Relaxed structures: Pm-3m RbAu(110) on P63/mmc MoSe2(0001)

4 cells of RbAu(110) on 10 of MoSe2(0001), with [1-10] along [1-100]; the film is strained by +2.2% and +0.2% in the plane and −0.7% along its normal. The learned potential PET-MAD placed the film on the substrate, for up to three pairs of terminations. DFT then relaxed up to 6 Å on each side of the interface, with the rest of the substrate held and the rest of the film rigid, and the same atoms of each slab alone.

The interface (32 Au, 40 Mo, 32 Rb and 80 Se atoms), relaxed in r2SCAN+rVV10:
184
Lattice="0 5.733 0 -16.5498 0 0 0 0 60.48" pbc="T T F"
Se -14.89 0.955 7.27
Se -11.58 0.955 7.27
Se -8.27 0.955 7.27
Se -4.96 0.955 7.27
Se -1.65 0.955 7.27
Se -16.545 3.822 7.27
Se -13.235 3.822 7.27
Se -9.925 3.822 7.27
Se -6.615 3.822 7.27
Se -3.305 3.822 7.27
Mo -16.547 1.91 8.925
Mo -13.237 1.91 8.925
Mo -9.927 1.91 8.925
Mo -6.617 1.91 8.925
Mo -3.307 1.91 8.925
Mo -14.892 4.777 8.925
Mo -11.582 4.777 8.925
Mo -8.272 4.777 8.925
Mo -4.962 4.777 8.925
Mo -1.652 4.777 8.925
Se -14.892 0.954 10.574
Se -11.582 0.954 10.574
Se -8.273 0.954 10.574
Se -4.963 0.954 10.574
Se -1.653 0.954 10.574
Se -16.547 3.821 10.574
Se -13.237 3.821 10.574
Se -9.928 3.821 10.574
Se -6.617 3.821 10.574
Se -3.308 3.821 10.574
Se -13.24 1.911 13.859
Se -9.93 1.911 13.859
Se -6.62 1.911 13.859
Se -3.31 1.911 13.859
Se 0 1.911 13.859
Se -14.895 4.777 13.859
Se -11.585 4.777 13.859
Se -8.275 4.777 13.859
Se -4.965 4.777 13.859
Se -1.655 4.777 13.859
Mo -14.895 0.956 15.518
Mo -11.585 0.956 15.518
Mo -8.275 0.956 15.518
Mo -4.965 0.956 15.518
Mo -1.655 0.956 15.518
Mo -13.24 3.822 15.518
Mo -9.93 3.822 15.518
Mo -6.62 3.822 15.518
Mo -3.31 3.822 15.518
Mo 0 3.822 15.518
Se -13.24 1.911 17.177
Se -9.93 1.911 17.177
Se -6.62 1.911 17.177
Se -3.31 1.911 17.177
Se 0 1.911 17.177
Se -14.895 4.777 17.177
Se -11.585 4.777 17.177
Se -8.275 4.777 17.177
Se -4.965 4.777 17.177
Se -1.655 4.777 17.177
Se -14.895 0.956 20.422
Se -11.585 0.956 20.422
Se -8.275 0.956 20.422
Se -4.965 0.956 20.422
Se -1.655 0.956 20.422
Se -13.24 3.822 20.422
Se -9.93 3.822 20.422
Se -6.62 3.822 20.422
Se -3.31 3.822 20.422
Se 0 3.822 20.422
Mo -13.24 1.911 22.081
Mo -9.93 1.911 22.081
Mo -6.62 1.911 22.081
Mo -3.31 1.911 22.081
Mo 0 1.911 22.081
Mo -14.895 4.777 22.081
Mo -11.585 4.777 22.081
Mo -8.275 4.777 22.081
Mo -4.965 4.777 22.081
Mo -1.655 4.777 22.081
Se -14.895 0.956 23.74
Se -11.585 0.956 23.74
Se -8.275 0.956 23.74
Se -4.965 0.956 23.74
Se -1.655 0.956 23.74
Se -13.24 3.822 23.74
Se -9.93 3.822 23.74
Se -6.62 3.822 23.74
Se -3.31 3.822 23.74
Se 0 3.822 23.74
Se -16.538 1.932 26.994
Se -13.225 1.928 26.997
Se -9.914 1.915 27.008
Se -6.609 1.91 27.013
Se -3.302 1.92 27.002
Se -14.881 4.81 26.993
Se -11.566 4.796 26.998
Se -8.26 4.782 27.006
Se -4.958 4.786 27.003
Se -1.647 4.803 26.995
Mo -16.538 3.846 28.64
Mo -13.226 3.842 28.643
Mo -3.299 3.835 28.649
Mo -14.884 0.989 28.661
Mo -11.578 0.97 28.665
Mo -8.264 0.951 28.673
Mo -4.948 0.957 28.67
Mo -1.638 0.981 28.661
Mo -9.916 3.83 28.655
Mo -6.608 3.825 28.659
Se -16.538 1.945 30.321
Se -13.227 1.937 30.32
Se -9.918 1.911 30.321
Se -6.607 1.903 30.323
Se -3.298 1.923 30.319
Se -14.885 4.808 30.3
Se -11.583 4.793 30.313
Se -8.266 4.776 30.333
Se -4.944 4.782 30.325
Se -1.634 4.802 30.305
Au -0.211 0.443 33.285
Au -12.63 0.493 33.299
Au -8.483 0.631 33.311
Au -4.358 0.581 33.312
Rb -14.694 3.311 33.389
Rb -10.539 3.445 33.389
Rb -2.295 3.374 33.394
Rb -6.428 3.5 33.378
Rb -14.695 0.504 36.145
Rb -10.557 0.535 36.146
Rb -2.281 0.518 36.147
Rb -6.421 0.548 36.151
Au -12.624 3.384 36.16
Au -8.485 3.404 36.166
Au -4.356 3.396 36.163
Au -0.213 3.376 36.163
Au -12.625 0.533 38.971
Au -8.488 0.533 38.971
Au -4.35 0.533 38.971
Au -0.213 0.533 38.971
Rb -14.694 3.399 38.971
Rb -10.556 3.399 38.971
Rb -6.419 3.399 38.971
Rb -2.281 3.399 38.971
Rb -14.694 0.533 41.812
Rb -10.556 0.533 41.812
Rb -6.419 0.533 41.812
Rb -2.281 0.533 41.812
Au -12.625 3.399 41.812
Au -8.488 3.399 41.812
Au -4.35 3.399 41.812
Au -0.213 3.399 41.812
Au -12.625 0.533 44.654
Au -8.488 0.533 44.654
Au -4.35 0.533 44.654
Au -0.213 0.533 44.654
Rb -14.694 3.399 44.654
Rb -10.556 3.399 44.654
Rb -6.419 3.399 44.654
Rb -2.281 3.399 44.654
Rb -14.694 0.533 47.496
Rb -10.556 0.533 47.496
Rb -6.419 0.533 47.496
Rb -2.281 0.533 47.496
Au -12.625 3.399 47.496
Au -8.488 3.399 47.496
Au -4.35 3.399 47.496
Au -0.213 3.399 47.496
Rb -14.698 3.402 50.277
Rb -10.561 3.402 50.277
Rb -6.423 3.402 50.277
Rb -2.286 3.402 50.277
Au -12.629 0.537 50.363
Au -8.491 0.537 50.363
Au -4.354 0.537 50.363
Au -0.216 0.537 50.363
Au -12.634 3.41 52.991
Au -8.496 3.41 52.991
Au -4.359 3.41 52.991
Au -0.222 3.41 52.991
Rb -14.698 0.54 53.191
Rb -10.56 0.54 53.191
Rb -6.423 0.54 53.191
Rb -2.285 0.54 53.191

The strained slab of Pm-3m RbAu(110) alone (32 Au and 32 Rb atoms), relaxed in r2SCAN+rVV10:
64
Lattice="0 5.733 0 -16.5498 0 0 0 0 33.6" pbc="T T F"
Rb -14.69 3.404 6.842
Rb -10.553 3.404 6.842
Rb -6.416 3.404 6.842
Rb -2.278 3.404 6.842
Au -12.627 0.541 7.042
Au -8.489 0.541 7.042
Au -4.352 0.541 7.042
Au -0.214 0.541 7.042
Au -12.623 3.397 9.67
Au -8.485 3.397 9.67
Au -4.348 3.397 9.67
Au -0.21 3.397 9.67
Rb -14.691 0.53 9.756
Rb -10.553 0.53 9.756
Rb -6.416 0.53 9.756
Rb -2.278 0.53 9.756
Au -12.618 0.529 12.537
Au -8.481 0.529 12.537
Au -4.344 0.529 12.537
Au -0.206 0.529 12.537
Rb -14.687 3.396 12.537
Rb -10.55 3.396 12.537
Rb -6.412 3.396 12.537
Rb -2.275 3.396 12.537
Rb -14.687 0.529 15.379
Rb -10.55 0.529 15.379
Rb -6.412 0.529 15.379
Rb -2.275 0.529 15.379
Au -12.618 3.396 15.379
Au -8.481 3.396 15.379
Au -4.344 3.396 15.379
Au -0.206 3.396 15.379
Au -12.618 0.529 18.221
Au -8.481 0.529 18.221
Au -4.344 0.529 18.221
Au -0.206 0.529 18.221
Rb -14.687 3.396 18.221
Rb -10.55 3.396 18.221
Rb -6.412 3.396 18.221
Rb -2.275 3.396 18.221
Rb -14.687 0.529 21.062
Rb -10.55 0.529 21.062
Rb -6.412 0.529 21.062
Rb -2.275 0.529 21.062
Au -12.618 3.396 21.062
Au -8.481 3.396 21.062
Au -4.344 3.396 21.062
Au -0.206 3.396 21.062
Rb -14.692 3.398 23.843
Rb -10.554 3.398 23.843
Rb -6.417 3.398 23.843
Rb -2.28 3.398 23.843
Au -12.622 0.533 23.93
Au -8.484 0.533 23.93
Au -4.347 0.533 23.93
Au -0.209 0.533 23.93
Au -12.627 3.407 26.557
Au -8.49 3.407 26.557
Au -4.352 3.407 26.557
Au -0.215 3.407 26.557
Rb -14.691 0.536 26.758
Rb -10.553 0.536 26.758
Rb -6.416 0.536 26.758
Rb -2.279 0.536 26.758
